Relaxed structures: Pnma Ca2Sn(001) on P21/c TaON(100)

2 cells of Ca2Sn(001) on 3 of TaON(100), with [010] along [010]; the film is strained by −0.2% and −1.8% in the plane and +0.7% along its normal. The learned potential PET-MAD placed the film on the substrate, for up to three pairs of terminations. DFT then relaxed up to 6 Å on each side of the interface, with the rest of the substrate held and the rest of the film rigid, and the same atoms of each slab alone.

The interface (40 Ca, 48 N, 48 O, 20 Sn and 48 Ta atoms), relaxed in r2SCAN+rVV10:
204
Lattice="5.0313 0 0 0 15.5217 0 0 0 56" pbc="T T F"
O 1.169 0.209 6.572
O 1.349 2.797 6.571
O 1.169 5.383 6.572
O 1.349 7.971 6.571
O 1.169 10.557 6.572
O 1.349 13.145 6.571
Ta 2.157 1.401 7.713
Ta 0.357 3.987 7.717
Ta 2.157 6.575 7.713
Ta 0.357 9.161 7.717
Ta 2.157 11.749 7.713
Ta 0.357 14.335 7.717
N 3.767 0.172 8.304
N 3.779 2.757 8.307
N 3.767 5.346 8.304
N 3.779 7.931 8.307
N 3.767 10.519 8.304
N 3.779 13.105 8.307
N 1.295 0.059 9.058
N 1.22 2.645 9.059
N 1.295 5.233 9.058
N 1.22 7.819 9.059
N 1.295 10.406 9.058
N 1.22 12.993 9.059
Ta 4.754 1.399 9.673
Ta 2.793 3.986 9.671
Ta 4.754 6.573 9.673
Ta 2.793 9.16 9.671
Ta 4.754 11.747 9.673
Ta 2.793 14.334 9.671
O 3.395 2.288 10.799
O 4.152 4.876 10.798
O 3.395 7.462 10.799
O 4.152 10.049 10.798
O 3.395 12.636 10.799
O 4.152 15.223 10.798
O 0.858 1.373 11.452
O 1.659 3.96 11.451
O 0.858 6.547 11.452
O 1.659 9.134 11.451
O 0.858 11.721 11.452
O 1.659 14.308 11.451
Ta 2.291 2.242 12.556
Ta 0.225 4.829 12.556
Ta 2.291 7.416 12.556
Ta 0.225 10.003 12.556
Ta 2.291 12.59 12.556
Ta 0.225 15.177 12.556
N 3.742 0.995 13.287
N 3.805 3.582 13.287
N 3.742 6.169 13.287
N 3.805 8.756 13.287
N 3.742 11.343 13.287
N 3.805 13.93 13.287
N 1.29 0.886 13.846
N 1.226 3.473 13.846
N 1.29 6.06 13.846
N 1.226 8.647 13.846
N 1.29 11.234 13.846
N 1.226 13.821 13.846
Ta 4.807 2.226 14.578
Ta 2.74 4.813 14.578
Ta 4.807 7.4 14.578
Ta 2.74 9.987 14.578
Ta 4.807 12.574 14.578
Ta 2.74 15.161 14.578
O 4.168 0.496 15.702
O 3.379 3.083 15.702
O 4.168 5.67 15.702
O 3.379 8.257 15.702
O 4.168 10.844 15.702
O 3.379 13.431 15.702
O 0.864 2.208 16.32
O 1.652 4.795 16.32
O 0.864 7.382 16.32
O 1.652 9.969 16.32
O 0.864 12.556 16.32
O 1.652 15.143 16.32
Ta 0.225 0.478 17.444
Ta 2.291 3.065 17.444
Ta 0.225 5.652 17.444
Ta 2.291 8.239 17.444
Ta 0.225 10.826 17.444
Ta 2.291 13.413 17.444
N 3.742 1.818 18.175
N 3.805 4.405 18.175
N 3.742 6.992 18.175
N 3.805 9.579 18.175
N 3.742 12.166 18.175
N 3.805 14.753 18.175
N 1.29 1.709 18.734
N 1.226 4.296 18.734
N 1.29 6.883 18.734
N 1.226 9.47 18.734
N 1.29 12.057 18.734
N 1.226 14.644 18.734
Ta 2.74 0.463 19.465
Ta 4.807 3.049 19.465
Ta 2.74 5.636 19.465
Ta 4.807 8.223 19.465
Ta 2.74 10.81 19.465
Ta 4.807 13.397 19.465
O 4.166 1.319 20.592
O 3.373 3.901 20.573
O 4.185 6.491 20.569
O 3.38 9.095 20.572
O 4.174 11.682 20.585
O 3.372 14.264 20.6
O 1.625 0.43 21.243
O 0.879 3.015 21.221
O 1.648 5.597 21.209
O 0.899 8.188 21.198
O 1.63 10.788 21.214
O 0.873 13.373 21.24
Ta 2.271 3.91 22.337
Ta 0.284 6.505 22.318
Ta 2.272 9.11 22.321
Ta 0.245 1.334 22.359
Ta 0.26 11.686 22.359
Ta 2.235 14.271 22.37
N 3.838 5.221 22.925
N 3.768 7.819 22.893
N 3.804 10.412 22.944
N 3.773 0.067 23.016
N 3.753 2.655 22.96
N 3.701 12.972 22.999
N 1.286 2.612 23.702
N 1.283 5.201 23.731
N 1.291 7.775 23.714
N 1.277 10.361 23.714
N 1.216 0.017 23.774
N 1.233 12.946 23.773
Ta 2.866 6.529 24.202
Ta 4.76 9.088 24.195
Ta 2.811 1.387 24.305
Ta 4.733 3.979 24.305
Ta 4.672 14.217 24.284
Ta 2.838 11.616 24.387
O 3.993 2.511 25.419
O 3.669 5.158 25.494
O 3.799 7.728 25.506
O 3.926 10.316 25.471
O 3.77 12.968 25.547
O 3.664 15.468 25.581
Ca 4.646 1.279 27.118
Ca 2.59 14.024 27.169
Ca 4.291 9.074 27.319
Ca 2.611 5.979 27.41
Sn 1.8 10.951 27.7
Sn 2.051 2.945 27.771
Ca 4.437 11.819 29.33
Ca 4.62 3.849 29.365
Sn 4.597 6.958 29.715
Sn 4.657 14.851 29.678
Ca 1.976 9.087 30.316
Ca 2.098 1.277 30.421
Ca 2.067 5.314 31.535
Ca 2.006 13.075 31.557
Sn 4.563 3.205 32.373
Sn 4.563 10.966 32.373
Ca 4.564 0.003 32.739
Ca 4.564 7.764 32.739
Ca 2.047 2.495 34.102
Ca 2.047 10.255 34.102
Sn 2.048 7.048 34.469
Sn 2.048 14.809 34.469
Ca 4.564 4.956 35.205
Ca 4.564 12.717 35.205
Ca 4.567 1.079 36.435
Ca 4.567 8.839 36.435
Sn 2.05 3.17 37.172
Sn 2.05 10.93 37.172
Ca 2.049 6.371 37.539
Ca 2.049 14.132 37.539
Ca 4.566 3.88 38.906
Ca 4.566 11.641 38.906
Sn 4.565 7.087 39.269
Sn 4.565 14.848 39.269
Ca 2.05 1.419 40.009
Ca 2.05 9.179 40.009
Ca 2.046 5.298 41.237
Ca 2.046 13.059 41.237
Sn 4.563 3.205 41.974
Sn 4.563 10.966 41.974
Ca 4.564 0.003 42.34
Ca 4.564 7.764 42.34
Ca 2.047 2.495 43.703
Ca 2.047 10.255 43.703
Sn 2.048 7.048 44.07
Sn 2.048 14.809 44.07
Ca 4.566 4.977 44.848
Ca 4.566 12.738 44.848
Ca 4.567 1.086 46.02
Ca 4.567 8.847 46.02
Sn 2.047 3.162 46.818
Sn 2.047 10.923 46.818
Ca 2.048 6.285 47.126
Ca 2.048 14.046 47.126
Ca 4.561 4.027 48.603
Ca 4.561 11.788 48.603
Sn 4.562 7.157 48.739
Sn 4.562 14.918 48.739
Ca 2.049 1.079 49.356
Ca 2.049 8.84 49.356

The strained slab of Pnma Ca2Sn(001) alone (40 Ca and 20 Sn atoms), relaxed in r2SCAN+rVV10:
60
Lattice="5.0313 0 0 0 15.5217 0 0 0 35.84" pbc="T T F"
Ca 4.661 1.407 6.788
Ca 4.661 9.168 6.788
Sn 2.146 3.077 7.375
Sn 2.146 10.838 7.375
Ca 2.145 6.227 7.57
Ca 2.145 13.988 7.57
Ca 4.661 3.947 9.031
Ca 4.661 11.708 9.031
Sn 4.661 7.096 9.314
Sn 4.661 14.856 9.314
Ca 2.146 1.398 10.121
Ca 2.146 9.159 10.121
Ca 2.146 5.259 11.335
Ca 2.146 13.02 11.335
Sn 4.66 3.183 12.072
Sn 4.66 10.944 12.072
Ca 4.662 7.742 12.438
Ca 4.662 15.503 12.438
Ca 2.145 2.472 13.801
Ca 2.145 10.233 13.801
Sn 2.146 7.026 14.168
Sn 2.146 14.787 14.168
Ca 4.661 4.934 14.904
Ca 4.661 12.695 14.904
Ca 4.665 1.056 16.134
Ca 4.665 8.817 16.134
Sn 2.147 3.147 16.87
Sn 2.147 10.908 16.87
Ca 2.146 6.349 17.237
Ca 2.146 14.11 17.237
Ca 4.663 3.858 18.604
Ca 4.663 11.618 18.604
Sn 4.662 7.065 18.968
Sn 4.662 14.826 18.968
Ca 2.147 1.396 19.707
Ca 2.147 9.157 19.707
Ca 2.143 5.275 20.935
Ca 2.143 13.036 20.935
Sn 4.66 3.183 21.673
Sn 4.66 10.944 21.673
Ca 4.662 7.742 22.039
Ca 4.662 15.503 22.039
Ca 2.145 2.472 23.402
Ca 2.145 10.233 23.402
Sn 2.146 7.026 23.768
Sn 2.146 14.787 23.768
Ca 4.664 4.955 24.547
Ca 4.664 12.716 24.547
Ca 4.664 1.064 25.718
Ca 4.664 8.825 25.718
Sn 2.144 3.14 26.516
Sn 2.144 10.9 26.516
Ca 2.146 6.263 26.824
Ca 2.146 14.024 26.824
Ca 4.659 4.005 28.301
Ca 4.659 11.765 28.301
Sn 4.659 7.135 28.438
Sn 4.659 14.896 28.438
Ca 2.146 1.057 29.055
Ca 2.146 8.818 29.055
